Relaxed structures from a DFT study of interstitial H in amorphous In-Ga-Zn oxide (In:Ga:Zn = 5:1:3)

They can include metastable forms and reference structures, such as a clean host or a free molecule. Learned potentials proposed many of the starting structures, and made any amorphous part.

A periodic cell (Ga8HIn40O96Zn24, charge +1), relaxed in r2SCAN:
169
Lattice="12.8931 0 0 0 12.8931 0 0 0 12.8931" pbc="T T T"
O 7.63 3.141 0.131
O 4.161 10.148 0.137
O 7.228 10.754 0.204
O 5.793 7.953 0.325
Zn 9.227 1.969 0.385
O 12.03 8.387 0.501
In 1.483 4.765 0.71
O 4.246 2.631 0.943
In 6.221 1.665 0.988
O 3.329 5.839 0.967
O 9.003 8.516 0.954
O 12.407 2.907 1.065
In 3.809 7.886 1.178
O 8.236 0.669 1.444
O 9.583 5.65 1.508
Zn 0.532 7.67 1.494
O 6.183 5.482 1.645
Zn 7.102 8.901 1.636
O 12.694 5.775 1.66
In 10.839 9.79 1.734
Zn 4.502 11.234 1.718
Zn 0.957 11.829 1.657
In 7.947 4.292 1.907
O 5.494 12.855 1.926
Zn 2.841 1.871 2.07
O 9.637 2.913 2.099
In 7.495 11.7 2.133
In 4.424 4.383 2.203
O 1.262 0.767 2.293
In 11.17 4.36 2.288
Ga 9.373 7.255 2.298
O 2.3 3.741 2.378
Ga 12.55 1.685 2.471
O 2.028 8.082 2.505
O 5.989 10.214 2.606
O 12.572 10.717 2.603
O 2.696 11.189 2.552
O 11.246 0.458 2.822
O 6.384 2.927 2.818
O 9.279 10.7 2.845
O 4.661 7.877 3.11
O 7.864 7.828 3.224
O 10.735 8.078 3.228
In 9.252 1.141 3.376
In 6.226 6.559 3.589
In 1.463 9.806 3.71
O 3.759 1.44 3.764
O 12.398 3.044 3.75
Zn 1.194 4.104 3.861
O 7.752 5.102 3.917
Zn 5.55 0.479 3.993
O 7.415 12.871 4.003
O 4.484 5.312 4.165
O 10.732 5.357 4.176
In 2.931 7.021 4.229
In 2.739 12.532 4.204
Zn 9.303 9.311 4.344
In 11.641 11.895 4.369
In 12.177 6.833 4.47
In 5.162 9.642 4.46
O 1.166 5.86 4.565
In 7.051 3.251 4.83
O 0.317 8.566 4.812
O 3.133 9.125 4.935
O 0.984 11.561 4.909
O 4.598 11.679 4.941
O 9.064 2.573 4.952
Zn 8.907 6.034 5.099
O 9.783 12.839 5.149
O 7.272 9.932 5.238
O 10.752 10.243 5.318
Zn 10.409 3.91 5.439
O 1.71 3.275 5.588
O 5.933 7.565 5.619
Zn 0.06 2.353 5.667
In 3.628 2.355 5.697
In 8.027 11.808 5.726
O 5.743 1.821 5.764
O 12.25 0.587 5.887
O 8.915 7.783 5.993
O 2.836 0.475 6.198
O 6.695 4.565 6.409
O 3.106 6.674 6.373
Ga 7.285 8.535 6.441
In 5.018 5.807 6.458
In 12.152 9.236 6.464
Zn 1.991 5.023 6.58
O 11.831 7.041 6.586
In 10.284 1.209 6.722
O 11.502 3.031 6.82
O 9.488 5.072 6.753
Zn 2.848 8.607 6.809
In 0.967 12.523 6.898
O 3.853 3.974 6.973
In 4.24 11.876 7.117
O 6.463 12.122 7.2
O 4.35 9.713 7.453
O 12.496 11.043 7.627
O 9.072 11.608 7.592
In 6.477 1.322 7.746
O 8.555 2.013 7.714
In 9.978 6.997 7.695
O 1.125 8.659 7.684
In 7.988 4.271 8.012
Zn 11.912 4.249 8.205
O 0.874 5.121 8.211
O 7.094 9.054 8.218
O 2.343 11.55 8.184
O 1.089 1.223 8.363
O 10.946 8.805 8.395
O 4.581 0.64 8.541
In 0.022 7.057 8.498
O 5.204 5.73 8.589
Ga 4.629 3.976 8.651
In 10.669 10.888 8.655
O 10.924 0.754 8.864
Ga 5.333 9.365 8.9
O 6.25 3.153 8.969
O 8.421 6.254 8.958
In 7.554 11.365 9.005
Zn 2.845 1.25 9.103
O 11.225 5.817 9.083
In 0.999 10.202 9.11
Ga 12.55 1.448 9.388
O 7.257 0.468 9.692
O 3.262 3.26 9.675
In 9.095 1.454 9.779
Zn 7.321 7.555 9.806
O 12.516 3.233 9.916
O 8.733 3.569 10.021
O 5.713 10.877 10.029
H 3.198 10.909 10.083
In 1.504 4.448 10.172
O 2.611 6.296 10.229
Zn 4.512 6.331 10.278
O 5.343 8.11 10.257
O 0.385 8.272 10.296
O 12.154 10.795 10.338
O 9.392 11.546 10.34
Zn 5.332 0.381 10.406
O 2.702 10.162 10.456
In 9.717 5.419 10.6
O 3.257 0.755 11.032
In 6.88 3.652 11.118
O 7.874 8.973 11.066
O 12.764 0.797 11.206
Ga 1.559 7.27 11.329
In 11.6 9.025 11.429
O 5.107 4.765 11.48
O 10.451 7.28 11.463
In 11.121 12.319 11.471
O 7.735 5.939 11.598
Zn 1.638 0.159 11.672
O 10.188 1.377 11.706
O 5.736 1.825 11.673
In 3.818 2.805 11.761
In 11.959 2.818 11.949
O 0.555 5.836 11.909
In 5.92 9.614 11.851
O 1.765 3.371 12.026
Zn 8.756 10.516 11.979
O 10.81 4.506 12.135
Zn 8.656 7.563 12.246
Ga 2.493 10.161 12.308
Zn 6.073 6.074 12.695
O 2.144 8.371 12.667
O 10.621 10.679 12.66
O 1.298 11.478 12.685
Zn 11.615 6.218 12.757

A periodic cell (Ga8HIn40O96Zn24, charge +1), relaxed in HSE06:
169
Lattice="12.8931 0 0 0 12.8931 0 0 0 12.8931" pbc="T T T"
O 7.624 3.137 0.149
O 4.194 10.21 0.094
O 7.238 10.727 0.227
O 5.773 7.957 0.33
Zn 9.21 1.952 0.407
O 12.068 8.448 0.532
In 1.488 4.772 0.698
O 9.027 8.513 0.947
In 6.22 1.677 1.017
O 4.261 2.647 0.962
O 12.339 2.891 1.031
O 3.31 5.852 0.973
In 3.802 7.882 1.179
O 8.234 0.657 1.473
O 9.57 5.63 1.532
Zn 0.51 7.633 1.532
O 6.175 5.457 1.647
O 12.674 5.751 1.612
Zn 7.111 8.913 1.631
In 10.852 9.81 1.746
Zn 4.508 11.245 1.708
Zn 0.973 11.824 1.662
In 7.942 4.277 1.932
O 5.504 12.866 1.941
Zn 2.835 1.874 2.086
O 9.63 2.907 2.117
In 7.494 11.697 2.148
O 1.233 0.789 2.205
In 4.396 4.409 2.185
In 11.157 4.352 2.293
Ga 9.378 7.255 2.281
Ga 12.529 1.683 2.439
O 2.291 3.747 2.359
O 2.025 8.105 2.496
O 5.983 10.223 2.614
O 12.57 10.74 2.624
O 2.705 11.198 2.58
O 6.421 2.899 2.842
O 9.269 10.677 2.838
O 11.232 0.471 2.872
O 4.655 7.879 3.103
O 7.855 7.803 3.194
O 10.737 8.067 3.223
In 9.241 1.134 3.401
In 6.213 6.556 3.571
O 12.414 3.045 3.717
In 1.456 9.812 3.715
O 3.73 1.416 3.781
Zn 1.203 4.116 3.858
O 7.725 5.099 3.927
Zn 5.563 0.482 4.007
O 7.43 12.846 4.021
O 4.47 5.322 4.136
O 10.74 5.358 4.172
In 2.929 7.032 4.219
In 2.768 12.499 4.246
Zn 9.34 9.307 4.342
In 11.651 11.916 4.397
O 1.159 5.893 4.49
In 12.174 6.836 4.481
In 5.157 9.647 4.451
In 7.051 3.249 4.841
O 0.306 8.575 4.804
O 3.136 9.122 4.931
O 0.996 11.569 4.919
O 9.055 2.572 4.954
O 4.605 11.669 4.975
Zn 8.904 6.054 5.064
O 9.774 12.843 5.204
O 7.238 9.934 5.25
O 10.781 10.253 5.31
Zn 10.384 3.925 5.444
Zn 0.044 2.367 5.631
O 1.708 3.288 5.587
O 5.942 7.53 5.602
In 3.614 2.341 5.7
In 8.023 11.793 5.749
O 5.731 1.822 5.764
O 12.261 0.594 5.902
O 8.921 7.795 5.973
O 2.839 0.473 6.222
O 3.106 6.66 6.349
O 6.663 4.532 6.422
In 5.013 5.797 6.442
Ga 7.279 8.518 6.421
In 12.158 9.234 6.458
Zn 2.014 5.006 6.618
O 11.831 7.032 6.575
In 10.293 1.244 6.726
O 9.44 5.081 6.732
O 11.501 3.053 6.807
Zn 2.849 8.6 6.81
In 0.963 12.517 6.909
O 3.851 3.957 6.968
In 4.239 11.87 7.142
O 6.47 12.144 7.214
O 4.342 9.716 7.478
O 12.477 11.035 7.635
O 9.045 11.479 7.602
In 6.47 1.331 7.742
O 8.545 2.019 7.709
In 9.974 6.977 7.662
O 1.112 8.646 7.685
In 7.965 4.281 8.011
Zn 11.948 4.239 8.22
O 0.88 5.146 8.24
O 7.079 8.988 8.198
O 2.328 11.518 8.159
O 1.089 1.184 8.394
O 10.965 8.764 8.364
In 12.88 7.07 8.506
O 4.582 0.632 8.556
Ga 4.634 3.973 8.642
O 5.193 5.724 8.566
In 10.653 10.818 8.66
O 10.904 0.809 8.859
O 8.43 6.253 8.949
Ga 5.353 9.353 8.897
O 6.245 3.147 8.97
In 7.554 11.396 9.021
Zn 2.851 1.276 9.127
O 11.209 5.81 9.059
In 0.981 10.191 9.097
Ga 12.548 1.441 9.397
O 7.271 0.488 9.697
O 3.271 3.275 9.68
In 9.086 1.494 9.768
Zn 7.336 7.576 9.784
O 12.544 3.223 9.931
O 8.708 3.586 10.016
H 3.159 10.916 10.028
O 5.758 10.851 10.021
In 1.523 4.462 10.19
O 2.629 6.292 10.239
Zn 4.527 6.331 10.264
O 5.349 8.111 10.263
O 0.388 8.267 10.301
O 12.138 10.771 10.333
O 9.397 11.521 10.334
Zn 5.338 0.429 10.411
O 2.678 10.181 10.432
In 9.706 5.441 10.577
O 3.24 0.794 11.054
In 6.885 3.655 11.138
O 7.883 8.966 11.073
O 12.732 0.784 11.207
Ga 1.587 7.286 11.321
In 11.097 12.31 11.443
O 5.132 4.773 11.481
O 10.495 7.288 11.466
In 11.641 9.034 11.477
O 7.759 5.945 11.6
Zn 1.623 0.18 11.7
O 10.158 1.369 11.699
O 5.737 1.845 11.692
In 3.833 2.823 11.775
In 11.895 2.801 11.93
O 0.584 5.852 11.902
In 5.935 9.605 11.85
O 1.809 3.404 12.032
Zn 8.767 10.499 11.997
O 10.796 4.508 12.077
Zn 8.691 7.567 12.234
Ga 2.527 10.179 12.283
O 2.207 8.387 12.635
Zn 6.106 6.084 12.704
Zn 11.64 6.181 12.711
O 10.632 10.698 12.667
O 1.332 11.478 12.69

A periodic cell (Ga8HIn40O96Zn24, charge +1), relaxed in r2SCAN:
169
Lattice="12.8931 0 0 0 12.8931 0 0 0 12.8931" pbc="T T T"
O 4.124 10.052 0.143
O 7.258 10.877 0.121
O 7.662 3.124 0.15
Zn 9.274 1.955 0.393
O 5.837 7.907 0.371
O 12.003 8.347 0.467
In 1.417 4.749 0.686
In 6.278 1.634 0.907
O 3.265 5.88 0.942
O 8.936 8.474 0.91
O 4.321 2.659 0.975
O 12.423 2.935 1.029
In 3.8 7.916 1.166
O 8.286 0.632 1.417
Zn 0.561 7.699 1.449
O 9.577 5.595 1.541
O 12.688 5.8 1.649
Zn 0.996 11.808 1.63
O 6.171 5.366 1.69
Zn 7.109 8.816 1.704
In 10.845 9.771 1.693
Zn 4.502 11.246 1.658
O 5.504 12.856 1.857
Zn 2.863 1.872 2.036
In 7.966 4.214 1.963
O 9.683 2.883 2.117
In 7.519 11.679 2.104
O 1.279 0.775 2.187
In 4.31 4.457 2.156
Ga 9.372 7.231 2.248
O 2.266 3.73 2.346
In 11.193 4.364 2.293
Ga 12.572 1.691 2.426
O 2.029 8.103 2.525
O 5.997 10.2 2.52
O 2.728 11.189 2.538
O 12.588 10.701 2.557
O 11.264 0.47 2.817
O 9.29 10.67 2.805
O 6.588 2.67 2.941
O 4.68 7.853 3.094
O 7.87 7.742 3.233
O 10.726 8.074 3.188
In 9.248 1.134 3.381
In 6.215 6.492 3.608
O 3.801 1.478 3.74
O 12.436 3.042 3.722
In 1.47 9.818 3.722
Zn 5.707 0.837 3.77
Zn 1.207 4.13 3.861
O 7.759 5.054 3.951
O 7.422 12.846 3.975
O 4.446 5.29 4.145
O 10.759 5.374 4.185
In 2.934 7.015 4.231
In 2.839 12.533 4.18
Zn 9.355 9.318 4.312
In 11.664 11.909 4.346
In 5.176 9.626 4.377
In 12.182 6.876 4.471
O 1.158 5.884 4.557
O 1.013 11.611 4.832
In 7.144 3.253 4.944
O 0.319 8.602 4.857
O 9.162 2.568 5.005
O 3.156 9.097 4.958
O 4.561 11.567 4.974
Zn 8.945 6.037 5.079
O 7.293 9.925 5.14
O 9.78 12.821 5.173
O 10.779 10.26 5.29
Zn 10.476 3.962 5.474
Zn 0.097 2.349 5.628
O 1.739 3.3 5.585
O 5.938 7.565 5.597
In 3.667 2.394 5.69
In 8.009 11.8 5.716
O 5.771 1.849 5.804
O 12.271 0.599 5.865
O 8.971 7.786 5.952
O 2.833 0.526 6.159
Ga 7.343 8.534 6.347
O 3.109 6.672 6.382
O 6.704 4.609 6.464
In 5.031 5.854 6.525
In 12.106 9.243 6.504
Zn 2.008 5.02 6.613
O 11.796 7.054 6.6
In 10.294 1.276 6.68
O 11.563 3.05 6.815
O 9.475 5.076 6.774
Zn 2.762 8.603 6.785
In 0.987 12.486 6.841
O 3.876 4.006 6.998
In 4.226 11.936 7.049
O 6.389 12.082 7.144
O 12.485 11.063 7.636
O 8.942 11.422 7.625
O 8.54 1.947 7.738
In 9.941 7.014 7.73
O 1.09 8.632 7.709
H 5.326 9.185 7.698
In 6.465 1.284 7.797
O 4.385 9.528 7.763
O 2.392 11.27 7.881
In 8.003 4.261 8.061
O 6.954 9.071 8.064
Zn 11.91 4.232 8.245
O 0.875 5.119 8.231
O 10.899 8.849 8.416
O 4.554 0.613 8.539
O 1.147 1.011 8.46
In 12.878 7.033 8.506
Ga 4.657 4.007 8.678
O 5.211 5.774 8.656
In 10.645 10.973 8.671
O 10.953 0.741 8.786
In 7.301 11.14 8.887
O 6.255 3.148 8.985
O 8.341 6.327 8.983
O 11.179 5.797 9.088
In 0.993 10.205 9.105
Zn 2.891 1.327 9.15
Ga 12.569 1.394 9.38
O 7.203 0.299 9.643
Zn 7.137 7.76 9.552
Ga 4.301 9.695 9.615
O 3.282 3.278 9.68
In 9.08 1.237 9.786
O 12.562 3.187 9.893
O 8.755 3.51 10.016
In 1.522 4.454 10.19
O 5.521 11.003 10.206
O 2.629 6.304 10.254
O 0.334 8.222 10.289
O 12.186 10.791 10.341
Zn 4.532 6.357 10.368
O 5.184 8.23 10.381
O 2.676 9.991 10.403
O 9.5 11.789 10.362
Zn 5.302 0.243 10.461
In 9.658 5.423 10.613
O 7.85 9.096 10.911
O 3.297 0.792 11.075
In 6.923 3.638 11.123
O 12.8 0.802 11.225
Ga 1.528 7.259 11.323
O 10.4 7.297 11.43
In 11.569 9.013 11.386
O 5.136 4.749 11.509
In 11.224 12.315 11.548
O 5.778 1.798 11.646
Zn 1.683 0.167 11.68
O 10.226 1.384 11.711
O 7.767 5.89 11.675
In 3.872 2.822 11.778
In 11.919 2.83 11.914
O 0.524 5.803 11.87
In 5.989 9.605 11.948
Zn 8.743 10.691 11.854
O 1.827 3.379 12.029
O 10.803 4.529 12.122
Zn 8.588 7.649 12.109
Ga 2.471 10.101 12.236
O 10.6 10.649 12.63
O 1.327 11.454 12.64
Zn 6.134 6.029 12.749
Zn 11.587 6.244 12.739
O 2.057 8.338 12.706

A periodic cell (Ga8HIn40O96Zn24, charge +1), relaxed in HSE06:
169
Lattice="12.8931 0 0 0 12.8931 0 0 0 12.8931" pbc="T T T"
O 4.136 10.055 0.14
O 7.266 10.843 0.146
O 7.653 3.123 0.164
Zn 9.258 1.942 0.408
O 5.832 7.907 0.378
O 12.025 8.391 0.493
In 1.427 4.755 0.673
In 6.275 1.642 0.913
O 3.251 5.901 0.948
O 8.951 8.468 0.914
O 4.332 2.669 0.983
O 12.36 2.925 0.996
In 3.802 7.926 1.167
O 8.279 0.627 1.438
Zn 0.569 7.674 1.451
O 9.569 5.582 1.565
O 12.674 5.781 1.595
Zn 1.01 11.807 1.642
O 6.171 5.347 1.691
Zn 7.12 8.828 1.708
In 10.857 9.787 1.706
Zn 4.508 11.246 1.663
O 5.514 12.864 1.852
In 7.966 4.204 1.98
O 1.25 0.799 2.091
Zn 2.86 1.873 2.052
O 9.675 2.882 2.13
In 4.295 4.477 2.13
In 7.517 11.681 2.115
Ga 9.376 7.232 2.244
O 2.266 3.737 2.326
In 11.186 4.362 2.296
Ga 12.554 1.691 2.392
O 2.034 8.134 2.513
O 5.997 10.208 2.542
O 12.587 10.721 2.579
O 2.737 11.201 2.568
O 9.279 10.652 2.792
O 11.256 0.484 2.855
O 6.606 2.654 2.959
O 4.68 7.857 3.088
O 7.862 7.716 3.219
O 10.724 8.071 3.192
In 9.241 1.135 3.397
In 6.203 6.488 3.591
O 12.452 3.043 3.689
In 1.463 9.821 3.731
Zn 5.728 0.868 3.752
O 3.784 1.444 3.754
Zn 1.218 4.139 3.853
O 7.734 5.05 3.957
O 7.43 12.837 3.984
O 4.435 5.304 4.11
O 10.765 5.376 4.183
In 2.93 7.016 4.21
In 2.873 12.495 4.228
Zn 9.378 9.328 4.315
In 5.172 9.61 4.381
In 11.674 11.93 4.367
O 1.145 5.919 4.459
In 12.177 6.882 4.479
O 1.028 11.617 4.845
O 0.301 8.614 4.852
O 9.147 2.569 5.004
In 7.142 3.255 4.955
O 3.149 9.071 4.952
O 4.546 11.514 5.035
Zn 8.934 6.054 5.053
O 7.286 9.933 5.15
O 9.772 12.834 5.202
O 10.8 10.278 5.287
Zn 10.446 3.973 5.481
Zn 0.075 2.365 5.598
O 1.739 3.307 5.579
O 5.94 7.554 5.595
In 3.658 2.377 5.69
In 8.006 11.802 5.725
O 5.763 1.859 5.807
O 12.28 0.602 5.88
O 8.961 7.793 5.949
O 2.84 0.521 6.182
Ga 7.335 8.54 6.344
O 3.104 6.642 6.356
O 6.68 4.593 6.471
In 5.028 5.85 6.515
In 12.109 9.246 6.5
O 11.8 7.049 6.591
In 10.296 1.288 6.688
Zn 2.038 4.985 6.66
O 11.554 3.063 6.804
O 9.434 5.085 6.759
Zn 2.758 8.573 6.781
In 0.983 12.483 6.855
O 3.878 3.984 6.99
In 4.221 11.935 7.083
O 6.39 12.104 7.148
O 12.476 11.057 7.65
O 8.935 11.388 7.626
O 8.533 1.951 7.732
In 9.94 7 7.699
O 1.083 8.624 7.712
H 5.314 9.191 7.706
In 6.461 1.292 7.795
O 4.375 9.518 7.781
O 2.381 11.275 7.89
In 7.983 4.276 8.06
O 6.944 9.084 8.057
Zn 11.937 4.222 8.257
O 0.879 5.135 8.257
O 10.9 8.829 8.371
O 1.145 0.994 8.479
In 12.854 7.04 8.506
O 4.561 0.609 8.555
O 5.195 5.763 8.634
Ga 4.659 3.997 8.668
In 10.63 10.919 8.668
O 10.94 0.788 8.793
In 7.293 11.159 8.873
O 6.253 3.145 8.981
O 8.347 6.339 8.97
O 11.166 5.795 9.061
In 0.993 10.196 9.101
Zn 2.891 1.325 9.174
Ga 12.571 1.391 9.391
Zn 7.159 7.79 9.547
O 7.22 0.306 9.636
Ga 4.312 9.688 9.628
O 3.288 3.284 9.68
In 9.072 1.265 9.768
O 12.583 3.18 9.91
O 8.733 3.527 10.005
In 1.538 4.46 10.206
O 5.54 10.994 10.207
O 2.643 6.297 10.259
O 0.333 8.213 10.286
O 12.184 10.765 10.339
O 9.506 11.75 10.345
Zn 4.544 6.352 10.352
O 5.193 8.23 10.392
O 2.68 9.988 10.396
Zn 5.312 0.253 10.464
In 9.649 5.447 10.586
O 7.855 9.082 10.933
O 3.284 0.811 11.096
In 6.93 3.638 11.135
O 12.771 0.791 11.227
Ga 1.544 7.263 11.309
O 10.436 7.307 11.43
In 11.607 9.02 11.431
O 5.16 4.75 11.506
In 11.203 12.306 11.511
Zn 1.667 0.185 11.714
O 10.192 1.374 11.699
O 5.784 1.804 11.654
O 7.786 5.896 11.668
In 3.889 2.826 11.782
In 11.858 2.821 11.894
O 0.546 5.805 11.854
Zn 8.754 10.668 11.871
O 1.872 3.406 12.034
In 6 9.594 11.955
O 10.786 4.534 12.065
Zn 8.62 7.646 12.114
Ga 2.488 10.1 12.228
O 10.615 10.667 12.638
Zn 11.607 6.216 12.702
O 2.079 8.338 12.687
O 1.36 11.451 12.651
Zn 6.164 6.032 12.757

A periodic cell (Ga8HIn40O96Zn24, charge -1), relaxed in r2SCAN:
169
Lattice="12.8931 0 0 0 12.8931 0 0 0 12.8931" pbc="T T T"
O 7.663 3.083 0.12
O 4.147 10.061 0.118
O 7.284 10.802 0.142
O 5.847 7.911 0.327
Zn 9.282 1.932 0.379
H 2.396 0.875 0.531
O 12.032 8.329 0.494
In 1.523 4.733 0.679
O 4.347 2.681 0.882
O 8.998 8.464 0.914
In 6.244 1.629 0.95
O 3.334 5.828 1.009
O 12.416 2.79 1.095
In 3.834 7.876 1.159
O 8.255 0.633 1.422
Zn 0.594 7.638 1.429
O 9.612 5.582 1.522
O 12.73 5.723 1.628
Zn 7.139 8.835 1.648
Zn 1.004 11.787 1.601
O 6.199 5.435 1.662
In 10.845 9.749 1.707
Zn 4.475 11.222 1.659
Zn 2.819 1.756 1.925
In 7.963 4.241 1.901
O 5.502 12.813 1.879
O 9.654 2.876 2.11
In 7.506 11.667 2.099
In 4.423 4.337 2.187
Ga 9.394 7.206 2.249
O 2.302 3.634 2.323
In 11.204 4.316 2.277
O 2.045 8.052 2.519
O 5.992 10.177 2.518
O 2.695 11.135 2.537
O 1.172 0.615 2.641
Ga 12.52 1.621 2.553
O 12.579 10.683 2.573
O 11.176 0.41 2.81
O 6.462 2.845 2.828
O 9.271 10.636 2.825
O 4.687 7.847 3.097
O 7.888 7.762 3.205
O 10.742 8.039 3.199
In 9.218 1.117 3.377
In 6.237 6.506 3.593
O 3.763 1.439 3.693
In 1.466 9.765 3.712
O 12.384 3.041 3.767
Zn 1.225 4.059 3.817
Zn 5.529 0.451 3.942
O 7.763 5.053 3.927
O 7.404 12.822 3.978
O 4.48 5.271 4.146
In 2.633 12.567 4.131
O 10.742 5.34 4.176
In 2.948 6.975 4.217
Zn 9.329 9.237 4.317
In 11.641 11.857 4.332
In 5.156 9.634 4.376
O 1.171 5.822 4.527
In 12.185 6.81 4.479
In 7.063 3.209 4.844
O 0.313 8.541 4.834
O 3.16 9.079 4.944
O 0.956 11.468 4.943
O 4.537 11.647 4.857
O 9.088 2.541 4.979
Zn 8.917 6.006 5.095
O 7.239 9.895 5.162
O 9.777 12.805 5.155
O 10.742 10.217 5.298
Zn 10.42 3.91 5.448
O 1.733 3.261 5.561
O 5.95 7.503 5.61
O 5.742 1.775 5.745
In 3.639 2.313 5.673
Zn 0.08 2.357 5.689
In 8.058 11.743 5.691
O 12.234 0.593 5.809
O 8.928 7.76 5.949
O 2.79 0.438 6.128
O 6.703 4.513 6.425
O 3.113 6.636 6.365
Ga 7.287 8.522 6.401
In 5.037 5.776 6.485
In 12.135 9.236 6.482
Zn 2.011 4.976 6.594
O 11.796 7.039 6.598
In 10.281 1.216 6.703
O 11.512 3.033 6.819
O 9.469 5.054 6.774
Zn 2.851 8.563 6.812
In 0.903 12.512 6.859
O 3.865 3.939 6.965
In 4.22 11.836 7.014
O 6.421 12.054 7.069
O 4.224 9.737 7.637
O 12.476 11.036 7.639
O 9.008 11.555 7.626
In 6.474 1.242 7.742
O 8.547 1.927 7.736
In 9.923 6.998 7.726
O 1.117 8.668 7.693
In 7.991 4.215 8.046
O 7.236 9.086 8.129
Zn 11.902 4.225 8.239
O 0.867 5.123 8.202
O 1.066 1.271 8.253
O 2.294 11.689 8.262
O 4.574 0.557 8.441
O 10.908 8.816 8.397
In 12.88 7.047 8.493
O 5.219 5.684 8.597
Ga 4.63 3.922 8.658
In 10.645 10.92 8.684
O 10.976 0.743 8.804
In 7.314 11.131 8.82
O 6.25 3.086 8.953
O 8.348 6.27 8.996
Zn 2.74 0.748 9.062
O 11.178 5.792 9.084
In 1.041 10.216 9.141
Ga 12.593 1.43 9.381
Ga 4.382 9.629 9.438
O 7.214 0.267 9.612
Zn 7.205 7.754 9.567
O 3.29 3.283 9.715
In 9.097 1.195 9.794
O 12.547 3.216 9.906
O 8.744 3.466 10.022
In 1.551 4.431 10.151
O 2.663 6.293 10.202
O 5.556 10.951 10.157
Zn 4.578 6.315 10.298
O 0.352 8.202 10.285
O 5.259 8.185 10.277
O 12.187 10.744 10.332
Zn 5.292 0.2 10.391
O 2.758 9.816 10.368
O 9.534 11.775 10.382
In 9.679 5.361 10.633
O 3.296 0.649 10.923
O 7.898 9.055 10.965
In 6.887 3.554 11.104
O 12.887 0.781 11.19
Ga 1.593 7.257 11.286
O 10.46 7.252 11.438
In 11.608 8.987 11.422
O 5.186 4.763 11.471
In 11.294 12.3 11.535
O 5.764 1.723 11.63
O 10.279 1.353 11.727
In 3.813 2.664 11.707
O 7.848 5.867 11.726
O 0.599 5.811 11.881
In 5.986 9.596 11.886
Zn 8.775 10.663 11.861
Zn 1.777 0.275 12.013
In 12.037 2.782 11.953
O 1.76 3.338 12.004
O 10.869 4.467 12.133
Zn 8.645 7.614 12.127
Ga 2.507 10.072 12.182
O 10.639 10.645 12.643
O 1.28 11.345 12.614
Zn 6.148 6.021 12.699
Zn 11.652 6.189 12.715
O 2.111 8.298 12.702
